Relaxed structures from a DFT study of Ru at the Σ5 (210)[001] symmetric tilt grain boundary in bcc Mo

They can include metastable forms and reference structures, such as a clean host or a free molecule. Learned potentials proposed many of the starting structures, and made any amorphous part.

A bicrystal and its third vector (Mo145Ru), relaxed in r2SCAN:
146
Lattice="12.6031 0 0.0036 0 7.0453 0.0017 0.0074 0.0062 26.1704" pbc="T T T"
Mo 4.392 1.775 0.134
Mo 6.957 1.761 0.289
Mo 2.406 4.19 1.033
Mo 5.538 4.227 1.046
Mo 8.646 4.18 1.04
Mo 11.817 4.153 1.01
Mo 0.78 6.443 1.401
Mo 10.293 6.408 1.433
Mo 7.131 6.349 1.498
Mo 3.928 6.381 1.475
Mo 11.828 1.424 2.279
Mo 2.436 1.41 2.372
Mo 5.538 1.39 2.484
Mo 8.666 1.398 2.453
Mo 0.817 3.529 3.025
Mo 10.248 3.531 3.04
Mo 3.978 3.539 3.068
Mo 7.098 3.533 3.088
Mo 2.385 5.666 3.699
Mo 5.534 5.659 3.745
Mo 8.689 5.658 3.727
Mo 11.84 5.668 3.664
Mo 0.806 0.696 4.402
Mo 3.954 0.699 4.446
Mo 10.271 0.694 4.423
Mo 7.112 0.698 4.466
Mo 2.385 2.834 5.139
Mo 11.837 2.832 5.113
Mo 5.536 2.838 5.198
Mo 8.687 2.834 5.176
Mo 0.808 4.938 5.808
Mo 3.96 4.946 5.842
Mo 10.262 4.939 5.822
Mo 7.111 4.945 5.862
Mo 2.385 0.003 6.535
Mo 11.835 0.003 6.511
Mo 5.535 0.004 6.587
Mo 8.69 7.046 6.569
Mo 0.808 2.103 7.232
Mo 10.261 2.108 7.249
Mo 3.962 2.112 7.268
Mo 7.11 2.11 7.284
Mo 2.383 4.213 7.925
Mo 11.838 4.211 7.906
Mo 5.537 4.222 7.98
Mo 8.687 4.22 7.961
Mo 0.807 6.347 8.631
Mo 10.247 6.355 8.642
Mo 3.976 6.359 8.665
Mo 7.11 6.355 8.696
Mo 2.38 1.384 9.382
Mo 5.538 1.388 9.428
Mo 8.688 1.388 9.403
Mo 11.84 1.385 9.365
Mo 0.803 3.505 9.992
Mo 3.937 3.517 10.049
Mo 10.287 3.512 10.029
Mo 7.115 3.524 10.066
Mo 2.366 5.65 10.645
Mo 11.843 5.658 10.627
Mo 8.752 5.64 10.746
Mo 5.5 5.632 10.795
Mo 0.814 0.697 11.587
Mo 10.213 0.659 11.637
Mo 3.999 0.64 11.673
Mo 7.091 0.605 11.699
Mo 2.34 2.845 12.056
Mo 11.861 2.822 12.051
Mo 5.51 2.903 12.072
Mo 8.708 2.88 12.056
Ru 0.743 5.102 12.651
Mo 10.852 5.303 13.021
Mo 3.199 5.36 13.083
Mo 5.72 5.31 13.345
Mo 8.301 5.295 13.251
Mo 0.79 2.844 14.13
Mo 7.082 2.843 14.128
Mo 3.974 2.888 14.12
Mo 10.2 2.874 14.115
Mo 11.839 0.634 14.489
Mo 2.34 0.66 14.532
Mo 5.5 0.714 14.581
Mo 8.674 0.691 14.563
Mo 0.777 5.633 15.277
Mo 3.963 5.663 15.512
Mo 10.176 5.652 15.462
Mo 7.084 5.674 15.567
Mo 2.366 3.54 16.116
Mo 11.799 3.536 16.105
Mo 5.523 3.533 16.17
Mo 8.637 3.524 16.158
Mo 0.778 1.378 16.742
Mo 3.925 1.404 16.794
Mo 7.081 1.403 16.824
Mo 10.234 1.394 16.775
Mo 2.34 6.363 17.482
Mo 5.502 6.364 17.548
Mo 8.661 6.361 17.534
Mo 11.819 6.361 17.46
Mo 0.78 4.237 18.173
Mo 3.929 4.227 18.243
Mo 10.233 4.226 18.218
Mo 7.08 4.222 18.279
Mo 2.354 2.123 18.898
Mo 5.505 2.118 18.941
Mo 8.656 2.115 18.929
Mo 11.809 2.119 18.885
Mo 0.782 0.013 19.582
Mo 3.928 0.015 19.633
Mo 10.231 0.013 19.609
Mo 7.08 0.011 19.663
Mo 2.355 4.957 20.319
Mo 11.809 4.956 20.303
Mo 5.505 4.949 20.364
Mo 8.656 4.948 20.352
Mo 3.929 2.845 21.032
Mo 10.232 2.844 21
Mo 0.78 2.852 20.97
Mo 7.08 2.841 21.062
Mo 2.36 0.711 21.72
Mo 11.808 0.708 21.701
Mo 5.506 0.706 21.772
Mo 8.647 0.702 21.751
Mo 0.781 5.671 22.427
Mo 10.232 5.668 22.448
Mo 3.928 5.677 22.47
Mo 7.077 5.677 22.512
Mo 5.499 3.54 23.146
Mo 8.672 3.54 23.132
Mo 11.821 3.542 23.079
Mo 2.336 3.551 23.099
Mo 0.778 1.402 23.687
Mo 10.253 1.408 23.718
Mo 3.88 1.421 23.804
Mo 7.091 1.434 23.892
Mo 2.389 6.392 24.695
Mo 8.626 6.415 24.741
Mo 11.792 6.361 24.663
Mo 5.532 6.458 24.772
Mo 0.778 4.237 25.125
Mo 3.91 4.203 25.136
Mo 10.275 4.196 25.132
Mo 7.105 4.161 25.163
Mo 11.948 1.779 25.879
Mo 1.904 1.78 26.043
Mo 9.45 1.683 26.167
